Relaxed structures: amorphous SiO2/HfO2 with an oxide layer of 75% Ca and 25% U

Each slab has the added oxide between SiO2 below and HfO2 above. Learned potentials melted, quenched and relaxed it. DFT then relaxed only its middle, for up to 12 steps.

A slab (Ca6Hf24O108Si24U2), relaxed in r2SCAN:
164
Lattice="10.5 0 0 0 10.5 0 0 0 29" pbc="T T F"
O 0.8 4.905 5.201
O 2.121 7.28 5.185
O 0.813 2.128 5.547
O 3.674 9.359 5.49
O 4.831 1.484 5.595
O 10.127 7.461 5.556
O 3.021 3.514 5.662
Si 0.868 6.426 5.769
O 6.137 9.443 5.826
Si 1.425 3.586 5.95
O 0.05 10.174 5.959
Si 4.831 10.38 6.069
Si 3.241 7.932 6.157
O 5.405 4.219 6.335
O 4.287 6.705 6.342
Si 4.372 2.923 6.351
Si 9.913 8.779 6.51
O 6.742 6.724 6.578
Si 0.687 0.964 6.697
O 8.355 8.876 6.74
Si 6.857 8.357 6.822
Si 5.452 5.758 6.948
O 2.126 0.716 7.439
O 1.055 6.288 7.388
O 1.073 3.748 7.525
O 2.691 8.242 7.675
O 4.603 10.493 7.661
O 10.264 1.556 7.92
O 4.023 2.496 7.894
O 0.096 8.623 7.972
Si 3.498 0.993 8.291
Si 1.317 7.613 8.278
O 6.269 8.581 8.308
O 5.309 5.519 8.555
Si 0.381 2.865 8.679
O 6.988 3.424 9.303
O 9.663 3.718 9.332
Si 6.023 4.684 9.771
Si 6.584 9.015 9.846
O 3.367 0.89 9.886
O 1.254 2.214 9.865
O 1.486 7.498 9.866
O 8.238 9.168 10.006
O 8.691 1.462 10.112
Si 8.389 3.065 10.112
O 6.461 0.15 10.413
O 4.82 4.207 10.711
O 6.864 5.744 10.668
Si 8.126 0.121 10.762
Si 1.94 1.048 10.773
O 1.338 10.027 10.81
O 5.749 8.321 11.011
Ca 4.972 2.091 11.228
Si 1.516 8.439 11.2
O 8.193 3.547 11.617
Ca 4.755 6.394 11.637
O 2.898 8.081 11.973
O 3.986 0.128 12.241
O 2.125 1.752 12.191
O 0.421 7.903 12.212
O 8.662 10.457 12.275
Hf 7.802 5.374 12.504
O 8.657 7.079 12.782
O 6.243 1.217 12.867
U 5.5 9.828 13.052
O 2.989 5.899 13.216
O 4.141 3.366 13.544
O 6.1 5.556 13.532
Si 10.016 7.554 13.504
Si 3.048 7.558 13.572
O 4.657 7.918 13.699
Si 8.661 10.035 13.861
O 8.575 4.43 14.043
U 3.012 1.664 14.214
O 7.187 9.412 14.167
Ca 7.203 2.638 14.295
Si 3.288 4.644 14.252
O 9.778 8.969 14.264
O 0.006 6.502 14.608
O 8.961 0.837 14.744
O 1.998 3.807 14.731
O 2.229 8.154 14.743
O 4.529 10.491 14.721
O 1.532 0.895 14.919
Si 5.848 5.54 15.191
O 4.196 5.421 15.364
Hf 9.826 4.846 15.592
O 6.306 4.09 15.731
O 10.05 2.84 15.855
O 6.364 6.822 16.025
O 3.685 2.072 16.077
Si 9.145 1.555 16.227
Ca 4.519 8.665 16.374
O 7.615 1.989 16.46
Ca 1.131 7.65 16.793
Ca 1.574 2.892 16.928
O 8.459 5.057 17.024
O 0.599 5.044 17.101
O 3.16 7.275 17.399
O 9.792 0.868 17.532
O 2.997 10.079 17.514
O 5.859 10.279 17.591
Hf 6.939 3.525 17.68
Hf 4.401 1.127 17.783
O 3.094 4.293 17.886
O 9.595 7.106 17.893
Hf 7.444 6.829 18.033
O 6.143 5.264 18.218
Hf 4.233 5.931 18.221
O 5.487 2.576 18.529
O 5.632 7.764 18.612
Hf 9.895 4.923 18.78
O 2.775 1.763 18.893
O 8.577 3.233 18.888
O 0.966 8.671 19.07
O 8.007 8.543 19.185
O 0.671 3.324 19.25
Hf 9.477 1.537 19.439
Hf 6.258 9.547 19.399
Hf 2.321 10.108 19.365
Hf 2.634 3.611 19.648
O 8.272 5.975 19.743
Hf 9.832 7.819 19.773
O 7.819 0.55 19.937
O 4.369 10.493 19.853
O 0.676 0.612 20.02
O 3.892 5.425 20.035
O 0.548 6.051 19.976
O 2.518 4.311 21.585
O 6.015 4.313 21.587
O 9.517 4.308 21.589
O 2.517 9.559 21.601
O 6.016 9.56 21.601
O 9.516 9.557 21.6
O 2.518 1.585 21.788
O 6.02 1.585 21.791
O 9.518 1.58 21.793
O 2.517 6.837 21.786
O 6.023 6.837 21.791
O 9.52 6.835 21.787
Hf 0.769 0.471 22.084
Hf 4.268 0.472 22.084
Hf 7.767 0.471 22.087
Hf 0.768 5.723 22.071
Hf 4.269 5.725 22.071
Hf 7.77 5.723 22.074
Hf 2.519 3.062 23.17
Hf 6.019 3.061 23.172
Hf 9.519 3.057 23.173
Hf 2.519 8.304 23.18
Hf 6.02 8.306 23.182
Hf 9.52 8.303 23.18
O 7.764 4.35 23.544
O 0.771 4.352 23.542
O 4.265 4.353 23.542
O 0.769 1.913 23.603
O 4.269 1.914 23.601
O 7.769 1.912 23.606
O 0.768 7.157 23.602
O 4.268 7.158 23.6
O 7.774 7.157 23.605
O 0.769 9.598 23.556
O 4.267 9.599 23.556
O 7.764 9.597 23.558

A slab (Ca6Hf24O108Si24U2), relaxed in r2SCAN:
164
Lattice="10.5 0 0 0 10.5 0 0 0 29" pbc="T T F"
O 8.537 1.519 5.205
O 7.627 9.33 5.242
O 7.318 6.586 5.307
O 9.685 7.836 5.438
O 0.241 3.421 5.548
O 8.149 4.062 5.48
O 1.026 5.926 5.712
Si 7.677 0.293 5.936
Si 9.214 2.897 5.865
O 5.529 4.662 5.852
Si 8.112 7.9 5.872
Si 7.079 5.138 6.042
O 2.837 4.144 6.1
Si 1.261 4.443 6.349
Si 0.442 7.311 6.29
O 6.146 0.677 6.37
O 1.574 8.473 6.556
Si 4.309 4.074 6.778
O 4.557 2.524 7.09
O 8.451 0.153 7.354
O 9.367 2.627 7.462
O 7.882 7.853 7.493
O 7.405 5.312 7.634
Si 5.653 1.527 7.689
O 10.353 6.924 7.741
O 3.285 7.091 7.854
Si 2.449 8.462 7.94
O 0.984 4.418 7.969
Si 8.473 1.536 8.222
O 4.376 4.827 8.213
O 7.002 2.208 8.292
O 3.362 9.729 8.288
Si 7.291 6.694 8.482
O 5.745 7.101 8.63
Si 4.351 6.326 8.789
O 5.295 0.598 8.963
O 1.413 8.477 9.17
Si 0.368 7.276 9.264
Si 3.846 0.142 9.489
O 2.959 1.478 9.473
Si 0.952 4.444 9.582
O 9.048 1.218 9.684
O 1.051 6.009 9.967
O 7.842 6.696 9.994
O 2.28 3.838 10.239
O 10.084 3.939 10.31
O 3.751 6.413 10.263
O 8.057 9.358 10.402
O 10.008 7.764 10.544
Si 2.936 2.461 10.757
Si 8.764 0.228 10.923
Si 8.431 7.884 10.947
O 3.738 9.86 10.894
O 4.384 2.608 11.426
O 7.737 3.76 11.649
O 10.224 0.004 11.653
O 1.844 1.768 11.702
Si 9.337 3.756 11.759
O 7.738 0.895 11.943
Si 3.982 6.362 11.856
O 5.019 5.196 12.175
O 4.753 7.783 12.246
Si 4.276 9.355 12.344
Si 0.509 1.243 12.394
Hf 5.932 3.433 12.434
O 9.921 2.431 12.478
O 8.4 7.742 12.523
Ca 0.547 7.104 12.595
O 5.634 10.104 12.644
O 9.833 4.929 12.816
O 2.688 6.421 12.824
Si 6.839 0.483 13.243
O 3.264 9.417 13.602
O 6.233 1.886 13.719
O 1.056 0.86 13.842
O 6.01 4.301 14.305
O 7.648 10.035 14.263
Si 9.758 5.076 14.488
O 9.729 6.697 14.572
Ca 4.26 7.302 14.583
Hf 8.149 8.13 14.613
O 0.804 8.643 14.601
O 6.537 7.066 15.011
O 0.655 4.687 15.197
O 8.509 4.421 15.269
U 1.801 10.069 15.309
O 2.983 0.887 15.959
Ca 1.536 2.8 15.957
U 6.489 5.037 15.975
O 4.448 5.332 16.045
Ca 1.199 6.749 16.101
O 0.188 0.96 16.193
O 3.08 8.455 16.305
O 8.869 8.438 16.397
O 7.546 5.791 17.434
O 2.981 3.186 17.74
O 5.74 3.53 17.685
Ca 4.412 1.394 17.77
O 0.422 2.933 17.933
O 2.668 6.355 17.884
O 5.276 9.744 17.91
O 0.531 9.758 17.946
Hf 9.79 1.188 17.968
O 0.003 6.633 17.981
Ca 9.402 4.573 18.106
O 5.29 6.545 18.064
Hf 4.079 8.111 18.11
Hf 4.025 4.811 18.222
O 8.264 2.494 18.258
Hf 9.452 8.421 18.253
O 8.386 10.283 18.567
O 2.737 1.109 19.363
Hf 6.794 3.114 19.439
O 7.843 7.988 19.381
Hf 6.608 9.811 19.436
Hf 1.685 2.976 19.474
Hf 6.724 6.348 19.517
Hf 1.376 6.4 19.523
O 2.7 8.366 19.491
Hf 1.577 10.023 19.633
O 5.843 1.235 19.779
O 2.715 4.723 19.798
O 7.898 4.757 19.789
O 0.162 1.176 19.907
O 5.328 4.681 19.936
O 0.244 4.713 19.973
O 0.171 8.21 20.041
O 5.376 8.19 19.992
O 1.332 2.945 21.632
O 6.579 2.95 21.611
O 1.33 6.449 21.635
O 6.577 6.454 21.614
O 1.331 9.952 21.633
O 6.577 9.96 21.61
O 9.304 2.946 21.819
O 4.05 2.952 21.815
O 4.048 6.453 21.811
O 9.305 6.45 21.822
O 9.304 9.949 21.817
O 4.048 9.953 21.813
Hf 5.167 1.203 22.094
Hf 10.422 1.198 22.114
Hf 5.166 4.703 22.095
Hf 10.419 4.698 22.116
Hf 5.165 8.204 22.092
Hf 10.42 8.201 22.116
Hf 2.586 2.949 23.214
Hf 7.827 2.948 23.2
Hf 2.587 6.451 23.214
Hf 7.828 6.451 23.201
Hf 2.587 9.951 23.215
Hf 7.828 9.952 23.198
O 1.291 1.202 23.591
O 3.736 1.2 23.631
O 6.535 1.207 23.57
O 8.977 1.197 23.633
O 1.29 4.7 23.591
O 3.734 4.702 23.629
O 6.534 4.705 23.568
O 8.974 4.698 23.632
O 1.291 8.202 23.591
O 3.735 8.201 23.63
O 6.535 8.21 23.564
O 8.975 8.201 23.634

A slab (Ca6Hf24O108Si24U2), relaxed in r2SCAN:
164
Lattice="10.5 0 0 0 10.5 0 0 0 29" pbc="T T F"
O 0.289 7.352 5.3
O 8.168 8.371 5.299
O 5.524 9.154 5.43
O 7.539 0.433 5.459
O 8.546 5.795 5.508
O 2.95 8.216 5.505
O 7.878 3.098 5.834
Si 9.219 7.242 5.833
Si 7.068 9.426 5.9
O 3.415 0.221 6.161
O 9.895 1.526 6.227
O 10.325 4.081 6.205
Si 1.636 7.568 6.227
Si 4.06 9.236 6.16
Si 8.265 1.59 6.336
Si 8.732 4.411 6.327
O 1.94 2.366 6.354
Si 0.412 2.685 6.77
O 2.099 6.208 6.999
Si 2.875 1.327 7.205
O 1.203 8.597 7.417
O 9.375 7.399 7.451
O 7.112 9.356 7.532
O 4.313 8.902 7.711
O 7.849 1.303 7.914
O 4.19 2.051 7.851
O 8.316 4.594 7.871
Si 10.303 8.498 8.214
O 9.588 9.929 8.164
O 1.874 0.763 8.395
O 0.317 2.795 8.399
O 5.764 4.244 8.4
O 3.12 4.274 8.425
Si 2.657 5.803 8.474
Si 8.041 10.284 8.5
Si 4.426 3.384 8.753
O 3.954 6.67 8.93
Si 7.253 4.468 9.107
Si 4.058 8.256 9.137
Si 1.136 1.802 9.422
O 1.549 6.1 9.643
O 7.355 5.95 9.844
O 10.497 8.131 9.775
O 2.607 8.603 9.793
O 5.298 8.72 10.009
O 7.554 10.113 10.041
O 2.017 2.898 10.223
O 7.791 3.434 10.221
O 4.499 3.06 10.339
Si 1.429 7.61 10.295
O 0.404 0.976 10.627
Si 6.488 9.233 10.949
Ca 9.729 4.357 11.244
O 3.571 1.006 11.306
Si 3.201 2.636 11.357
Si 7.116 6.272 11.431
O 7.134 7.919 11.621
O 5.582 5.723 11.681
Ca 7.434 1.881 11.936
O 1.433 7.496 11.89
O 5.81 10.323 11.989
Si 0.445 1.417 12.239
O 3.674 8.884 12.197
Si 4.175 10.43 12.335
O 9.709 2.434 12.442
O 8.233 5.594 12.366
O 1.824 2.311 12.542
O 3.607 3.884 12.49
Si 4.555 5.203 12.796
O 8.421 10.445 12.813
Si 2.677 7.811 12.886
O 3.515 6.424 13.151
O 0.608 0.195 13.312
O 0.701 4.852 13.39
O 3.807 0.45 13.798
O 6.408 2.477 13.829
O 5.365 4.974 14.166
O 9.192 7.738 14.341
O 2.204 8.316 14.306
U 9.197 9.65 14.349
U 1.723 3.668 14.467
Ca 9.123 5.509 14.656
Si 6.087 3.658 14.873
Hf 2.197 10.309 15.102
Ca 5.511 0.756 15.327
O 2.1 1.984 15.336
O 7.484 9.998 15.338
O 7.412 4.289 15.601
O 2.998 4.737 15.632
O 0.37 9.625 15.723
O 0.217 4.04 15.849
Ca 3.749 7.107 15.759
O 3.801 9.528 15.89
O 5.114 3.04 16.036
O 5.475 5.547 17.4
O 2.055 0.107 17.516
O 9.029 5.565 17.493
O 2.186 7.942 17.474
O 5.305 8.062 17.454
O 9.189 8.135 17.482
O 9.31 0.236 17.58
O 5.382 0.292 17.586
Hf 3.968 4.183 17.562
Ca 7.309 9.411 17.608
Hf 7.271 4.415 17.692
Hf 0.273 9.258 17.823
Hf 0.074 4.246 17.884
O 2.017 5.048 17.853
Hf 3.832 9.324 17.952
O 8.718 3.059 18.098
O 3.508 2.493 18.549
O 5.928 3.222 18.559
O 0.528 2.573 18.922
Hf 9.174 1.392 19.099
Hf 2.084 6.672 19.136
Hf 5.536 6.832 19.112
Hf 8.996 6.901 19.116
Hf 2.034 1.305 19.157
Hf 5.436 1.452 19.155
O 7.259 7.923 19.338
O 0.378 7.873 19.354
O 7.302 0.579 19.531
O 3.896 5.32 19.508
O 7.309 5.405 19.516
O 3.77 7.903 19.488
O 0.335 0.067 19.614
O 3.776 0.14 19.646
O 0.172 5.376 19.601
O 2.053 1.31 21.266
O 5.549 1.307 21.265
O 9.052 1.304 21.265
O 2.045 6.558 21.261
O 5.552 6.555 21.262
O 9.054 6.555 21.263
O 2.05 4.031 21.456
O 5.552 4.03 21.456
O 9.052 4.027 21.452
O 2.052 9.284 21.457
O 5.551 9.28 21.454
O 9.052 9.279 21.454
Hf 0.3 5.149 21.745
Hf 3.801 5.147 21.744
Hf 7.303 5.146 21.745
Hf 0.302 10.4 21.748
Hf 3.802 10.4 21.749
Hf 7.302 10.397 21.747
Hf 2.051 2.564 22.849
Hf 5.551 2.562 22.848
Hf 9.051 2.563 22.847
Hf 2.05 7.812 22.845
Hf 5.551 7.812 22.844
Hf 9.052 7.811 22.846
O 0.301 1.272 23.22
O 3.802 1.273 23.221
O 7.301 1.271 23.216
O 0.301 6.521 23.218
O 3.797 6.522 23.212
O 7.303 6.521 23.215
O 0.299 3.714 23.274
O 3.8 3.714 23.274
O 7.303 3.713 23.275
O 0.3 8.963 23.274
O 3.802 8.962 23.274
O 7.3 8.962 23.274

A slab (Ca6Hf24O108Si24U2), relaxed in r2SCAN:
164
Lattice="10.5 0 0 0 10.5 0 0 0 29" pbc="T T F"
O 8.62 4.161 5.219
O 5.714 4.137 5.411
O 0.747 5.16 5.377
O 2.702 7.331 5.504
O 5.277 7.773 5.691
O 3.892 2.138 5.839
O 7.341 6.293 5.828
Si 7.195 4.681 5.889
Si 10.064 4.243 6.038
O 3.81 9.864 6.016
O 3.202 4.806 6.127
Si 2.022 5.938 6.094
Si 4.367 3.67 6.262
Si 3.845 8.242 6.259
O 0.061 2.708 6.388
Si 6.628 7.547 6.545
O 7.486 8.92 6.477
O 9.301 0.423 6.657
Si 3.911 0.792 6.797
Si 8.727 9.537 7.308
O 7.202 4.192 7.427
O 9.757 8.275 7.39
Si 9.943 1.676 7.512
O 9.688 4.899 7.49
O 1.394 6.51 7.476
O 2.667 0.768 7.807
O 5.21 1.019 7.793
O 4.679 3.568 7.851
O 3.847 7.892 7.863
O 6.277 7.185 8.111
Si 0.535 7.675 8.197
Si 8.517 4.153 8.347
O 1.433 8.998 8.441
O 8.979 2.593 8.463
O 0.371 0.977 8.643
Si 1.675 0.043 8.845
Si 5.148 2.332 8.779
O 8.257 10.079 8.759
Si 4.896 7.31 8.969
O 6.582 2.386 9.522
O 10.367 7.024 9.485
O 8.171 4.894 9.723
O 4.24 6.062 9.735
O 4.08 1.981 10.005
O 5.304 8.398 10.113
Si 8.602 9.82 10.329
O 1.969 0.308 10.427
O 0.422 4.686 10.721
Si 0.532 6.238 10.724
O 2.031 6.865 10.844
O 8.172 8.317 10.797
O 10.141 9.882 10.805
Si 7.095 1.976 11.007
O 7.858 0.547 11.102
Ca 1.758 3.088 11.194
Si 7.504 4.712 11.201
Si 3.463 6.151 11.17
O 5.948 4.647 11.36
Si 4.278 1.248 11.501
O 8.047 3.146 11.631
O 4.287 10.138 11.645
Si 0.832 0.106 11.658
Si 4.956 8.674 11.664
O 5.778 1.756 11.934
O 3.176 4.826 11.977
O 10.354 7.03 12.021
Si 8.77 7.411 12.023
O 8.062 5.962 12.11
O 4.04 7.393 12.127
O 0.385 1.529 12.291
O 3.289 1.967 12.521
O 6.116 8.643 12.78
O 1.467 9.76 12.846
Ca 4.867 3.792 13.074
O 8.657 8.377 13.326
Ca 1.751 7.695 13.392
Ca 8.934 1.701 13.809
Si 7.262 9.029 13.884
O 7.284 0.073 14.227
O 6.823 2.86 14.191
Ca 1.962 1.1 14.279
O 5.684 5.375 14.57
O 4.038 0.493 15.128
O 3.467 7.79 15.082
O 9.078 3.536 15.249
O 7.002 8.112 15.195
O 1.957 3.174 15.4
Hf 5.296 7.104 15.414
O 0.665 7.688 15.405
O 10.484 1.147 15.549
U 7.075 3.973 15.715
O 4.964 3.055 15.914
U 5.643 0.863 15.98
Ca 9.105 7.431 16.329
O 7.278 1.558 16.463
Hf 0.189 3.164 16.523
O 7.711 5.583 16.558
Hf 2.133 7.776 16.63
Hf 3.264 3.974 16.723
O 2.445 5.771 16.888
O 5.33 9.593 16.995
O 5.133 6.328 17.127
Hf 10.162 0.228 17.348
O 8.597 9.52 17.343
O 1.466 9.729 17.342
O 10.134 4.959 17.351
O 10.021 2.037 17.992
O 1.817 3.495 17.983
O 7.252 3.52 18.047
O 5.08 1.409 18.262
O 4.48 4.169 18.392
O 1.028 7.334 18.434
O 8.549 7.119 18.567
O 3.524 8.172 18.585
Hf 8.44 5.166 18.686
Hf 1.293 5.321 18.79
Hf 4.921 9.811 18.988
Hf 4.846 6.474 19.062
O 6.138 8.078 19.213
Hf 8.082 8.939 19.231
Hf 5.706 3.062 19.252
Hf 1.625 9.084 19.309
O 10.189 9.934 19.458
O 6.523 5.295 19.703
O 3.093 10.427 19.741
O 6.756 10.475 19.723
O 10.091 5.176 19.803
O 3.059 5.714 19.755
O 1.385 3.916 21.35
O 4.883 3.922 21.347
O 8.392 3.916 21.349
O 1.388 9.165 21.357
O 4.887 9.17 21.355
O 8.396 9.165 21.358
O 4.885 1.195 21.547
O 4.888 6.448 21.542
O 8.388 6.445 21.547
O 1.383 1.193 21.553
O 8.388 1.192 21.551
O 1.386 6.444 21.55
Hf 3.134 0.082 21.84
Hf 6.635 0.083 21.839
Hf 10.137 0.08 21.844
Hf 3.137 5.333 21.831
Hf 6.636 5.335 21.83
Hf 10.137 5.331 21.835
Hf 1.384 2.671 22.938
Hf 4.884 2.671 22.931
Hf 8.386 2.669 22.936
Hf 1.387 7.917 22.942
Hf 4.889 7.918 22.937
Hf 8.39 7.915 22.941
O 3.134 3.966 23.306
O 6.633 3.965 23.302
O 10.135 3.965 23.311
O 3.136 9.214 23.314
O 6.638 9.214 23.311
O 10.14 9.212 23.32
O 3.135 1.525 23.362
O 6.633 1.525 23.36
O 10.134 1.523 23.366
O 3.141 6.771 23.359
O 6.637 6.772 23.358
O 10.136 6.77 23.363

A slab (Ca6Hf24O108Si24U2), relaxed in r2SCAN:
164
Lattice="10.5 0 0 0 10.5 0 0 0 29" pbc="T T F"
O 6.755 5.609 5.282
O 3.919 6.022 5.273
O 9.316 6.219 5.29
O 10.026 8.776 5.289
O 8.464 3.611 5.457
O 1.366 6.71 5.455
O 8.96 0.891 5.671
Si 8.218 5.173 5.856
Si 10.4 7.28 5.857
O 2.693 2.35 5.969
O 5.055 3.831 6.024
Si 5.292 5.45 5.956
O 0.951 0.298 6.137
Si 9.948 10.167 6.139
Si 2.692 6.386 6.307
Si 8.991 2.382 6.376
Si 4.161 2.634 6.641
O 0.071 2.704 6.648
O 4.995 1.237 6.664
Si 1.38 1.749 6.735
O 3.12 7.67 7.201
O 5.401 6.365 7.323
O 5.299 9.043 7.275
O 2.547 5.173 7.4
O 8.339 5.241 7.475
O 10.437 7.407 7.488
O 9.418 9.768 7.637
O 8.08 2.36 7.73
Si 5.199 0.071 7.79
Si 4.609 7.704 7.858
O 3.86 3.095 8.163
O 1.715 1.569 8.298
O 6.625 0.3 8.498
Si 9.597 8.398 8.487
Si 3.162 4.442 8.728
O 3.906 0.121 8.768
O 8.208 7.57 8.756
Si 8.342 5.941 8.916
Si 7.4 1.605 8.976
Si 2.799 1.14 9.44
O 6.31 2.722 9.435
O 4.471 7.775 9.466
O 4.26 5.231 9.589
O 1.881 4.151 9.684
O 7.026 5.333 9.708
O 0.059 8.546 9.784
O 9.497 5.698 10.048
O 8.304 1.132 10.214
O 3.649 2.166 10.391
Si 6.724 3.919 10.427
Si 4.103 6.603 10.541
O 1.835 0.467 10.583
O 2.474 6.434 10.85
Si 1.958 4.929 11.1
O 8.052 3.448 11.206
Si 0.349 8.652 11.397
O 5.517 3.969 11.532
Si 8.612 1.956 11.611
O 10.261 2.147 11.579
Si 4.207 2.966 11.68
Si 9.697 5.822 11.679
Si 0.707 0.837 11.759
O 10.166 10.093 11.768
O 0.569 4.923 11.902
O 4.876 6.702 11.885
O 2.965 4.026 12.075
O 10.043 7.378 12.057
O 1.707 8.682 12.27
Ca 3.36 10.284 12.663
O 4.555 1.907 12.784
O 8.636 5.389 12.797
O 8.024 1.41 12.979
O 1.559 1.113 13.083
Ca 6.296 5.754 13.218
O 7.071 7.96 13.163
Ca 1.408 3.322 13.713
Ca 6.166 1.529 14.295
Ca 0.593 7.867 14.351
O 9.36 9.27 14.506
O 0.558 5.329 14.62
O 3.922 0.346 14.727
O 9.962 2.959 14.823
O 7.379 3.907 14.803
U 7.666 8.299 14.911
U 9.171 4.747 15.01
Ca 9.688 0.816 15.243
O 9.145 6.758 15.256
O 6.44 6.678 15.471
O 6.82 10.186 15.509
Si 2.667 0.782 15.581
O 2.137 2.36 15.625
O 1.429 10.17 15.578
O 7.949 8.331 17.108
O 2.997 0.685 17.203
O 8.08 1.442 17.206
O 0.115 4.722 17.305
O 7.979 4.721 17.26
O 2.629 4.826 17.308
O 2.659 8.095 17.344
O 0.303 1.225 17.425
O 5.531 1.377 17.384
O 5.451 4.686 17.409
O 0.169 8.143 17.379
Hf 1.43 3.081 17.49
Hf 6.6 6.467 17.548
O 5.487 8.305 17.49
Hf 6.673 10.093 17.557
Hf 1.465 9.809 17.714
Hf 6.756 3.04 17.764
Hf 1.494 6.455 17.815
O 2.902 2.862 18.845
Hf 9.25 8.266 18.833
Hf 4.103 1.156 18.878
Hf 9.346 1.286 18.856
Hf 4.036 4.7 18.857
Hf 9.282 4.762 18.885
Hf 4.049 8.22 18.898
O 8.124 6.55 18.976
O 8.156 10.036 18.969
O 8.133 3.027 19.216
O 2.88 6.445 19.247
O 2.869 9.909 19.229
O 0.179 3.037 19.274
O 0.15 6.439 19.347
O 5.388 6.446 19.284
O 0.134 9.951 19.318
O 5.425 10.05 19.313
O 5.405 2.989 19.359
O 4.257 1.229 21.001
O 9.507 1.234 20.998
O 4.261 4.73 21.001
O 9.51 4.736 21
O 4.262 8.235 21.004
O 9.514 8.228 21.001
O 1.532 1.229 21.194
O 6.781 1.231 21.197
O 1.535 4.73 21.196
O 6.785 4.731 21.195
O 1.54 8.229 21.195
O 6.787 8.228 21.197
Hf 0.418 2.98 21.482
Hf 5.667 2.981 21.485
Hf 0.42 6.481 21.485
Hf 5.671 6.48 21.485
Hf 0.42 9.978 21.481
Hf 5.668 9.979 21.486
Hf 3.003 1.228 22.583
Hf 8.252 1.23 22.582
Hf 3.003 4.727 22.585
Hf 8.255 4.73 22.584
Hf 3.006 8.229 22.586
Hf 8.257 8.229 22.585
O 9.547 9.982 22.949
O 1.854 2.977 23.011
O 4.294 2.979 22.953
O 7.104 2.982 23.012
O 9.545 2.982 22.951
O 1.856 6.48 23.015
O 4.298 6.477 22.954
O 7.107 6.479 23.014
O 9.548 6.48 22.956
O 1.855 9.978 23.01
O 4.298 9.981 22.959
O 7.106 9.978 23.011

A slab (Ca6Hf24O108Si24U2), relaxed in r2SCAN:
164
Lattice="10.5 0 0 0 10.5 0 0 0 29" pbc="T T F"
O 10.09 9.16 5.247
O 9.346 1.275 5.331
O 10.116 6.56 5.316
O 9.196 4.045 5.463
O 2.081 8.043 5.556
Si 0.441 7.893 5.828
O 7.469 5.895 5.997
Si 9.2 10.285 6.023
Si 9.087 5.543 6.108
O 4.703 9.292 6.147
O 7.614 9.796 6.119
O 5.853 1.203 6.313
Si 9.341 2.633 6.252
O 4.55 5.86 6.304
Si 3.198 8.731 6.629
Si 6.062 10.117 6.658
O 5.995 3.833 6.774
Si 6.083 5.442 6.77
O 8.076 2.392 7.232
O 0.166 2.857 7.154
O 2.293 9.936 7.223
Si 6.465 2.39 7.256
O 10.027 10.475 7.428
Si 3.392 6.002 7.505
O 0.282 7.858 7.47
O 1.754 5.787 7.571
O 9.614 5.577 7.685
O 3.493 7.612 7.781
Si 1.002 10.329 8.123
O 6.267 6.156 8.213
Si 0.398 6.431 8.28
O 6.15 9.936 8.275
O 3.85 4.76 8.475
O 1.461 1.271 8.704
Si 0.568 2.601 8.696
O 6.029 2.026 8.774
O 9.657 2.405 9.42
O 1.308 3.825 9.433
Si 6.337 0.561 9.468
O 0.895 9.438 9.498
Si 6.616 5.942 9.803
O 7.894 0.512 9.919
O 0.311 6.28 9.861
Si 3.879 4.987 10.1
O 7.494 7.214 10.112
Si 9.049 1.443 10.525
O 7.364 4.614 10.482
O 5.136 5.928 10.495
Si 1.103 5.008 10.572
O 2.582 5.766 10.706
O 5.439 0.387 10.812
O 3.905 3.565 10.815
Si 0.123 9.473 10.949
O 10.278 0.584 11.144
O 9.266 8.718 11.052
Si 7.949 7.896 11.514
Ca 2.572 0.545 11.65
O 8.489 2.438 11.655
Si 7.421 3.654 11.801
O 6.733 8.916 11.847
O 0.534 4.449 11.899
O 6.011 2.974 12.114
O 1.189 9.125 12.092
Si 5.59 9.967 12.231
Si 4.442 3.325 12.35
O 4.072 9.41 12.418
O 8.215 6.895 12.676
O 3.699 1.996 12.811
Ca 2.686 7.707 12.95
O 7.923 4.133 13.287
O 4.371 4.675 13.263
O 6.051 0.181 13.649
Ca 10.314 3.363 13.569
O 1.154 1.058 13.694
O 9.029 0.296 14.323
O 0.082 5.43 14.723
Ca 8.47 6.611 14.71
Ca 4.026 1.015 14.753
Si 7.37 3.583 14.784
O 2.289 9.086 14.769
U 0.579 10.149 14.864
Hf 7.352 0.07 15.24
O 6.492 2.258 15.158
O 3.384 3.316 15.309
O 6.516 4.876 15.261
Hf 4.431 4.98 15.293
O 2.652 6.102 15.251
O 6.843 8.538 15.276
O 10.031 8.495 15.349
O 8.865 3.365 15.409
Si 1.182 5.652 15.803
O 2.318 1.01 16.187
O 10.264 1.389 16.348
O 4.836 6.67 16.718
O 1.24 4.342 16.868
Ca 2.878 8.156 16.886
O 0.843 6.754 16.983
O 7.689 1.414 17.131
Hf 2.756 2.701 17.117
O 8.191 6.813 17.1
O 4.844 9.458 17.111
Hf 6.333 8.024 17.157
O 8.142 9.44 17.227
O 4.627 4.165 17.274
O 0.861 9.477 17.254
U 9.691 2.792 17.421
Hf 9.794 8.139 17.523
O 4.43 1.649 17.637
O 7.911 3.984 17.607
Hf 6.178 2.775 17.801
O 1.282 2.119 18.364
Hf 4.689 0.021 18.802
Hf 0.939 0.225 18.825
Hf 7.959 0.171 18.83
Hf 1.207 5.562 18.82
Hf 4.542 5.576 18.76
Hf 8.087 5.619 18.814
O 2.838 6.74 18.814
O 6.318 6.641 18.865
O 9.557 1.415 19.013
O 9.864 6.697 19.046
O 9.892 4.168 19.105
O 6.306 1.365 19.234
O 2.8 4.178 19.223
O 6.336 9.287 19.219
O 2.793 9.838 19.206
O 6.166 4.118 19.331
O 9.767 9.392 19.268
O 4.551 0.045 20.935
O 8.051 0.05 20.932
O 1.04 0.05 20.93
O 1.035 5.298 20.927
O 4.551 5.295 20.929
O 8.039 5.3 20.93
O 1.04 2.774 21.121
O 4.543 2.769 21.119
O 8.041 2.773 21.123
O 1.046 8.024 21.117
O 4.548 8.022 21.122
O 8.046 8.023 21.128
Hf 2.792 3.888 21.409
Hf 6.292 3.892 21.413
Hf 9.789 3.893 21.411
Hf 2.796 9.14 21.414
Hf 6.299 9.14 21.416
Hf 9.796 9.145 21.414
Hf 1.041 1.307 22.512
Hf 4.544 1.307 22.514
Hf 8.043 1.307 22.514
Hf 1.042 6.558 22.508
Hf 4.545 6.554 22.511
Hf 8.045 6.555 22.515
O 2.793 0.016 22.881
O 6.3 0.017 22.885
O 9.796 0.016 22.888
O 2.792 2.456 22.939
O 6.289 2.458 22.943
O 9.791 2.459 22.941
O 2.793 5.265 22.873
O 6.294 5.265 22.887
O 9.79 5.266 22.883
O 2.793 7.705 22.939
O 6.293 7.707 22.944
O 9.799 7.708 22.941
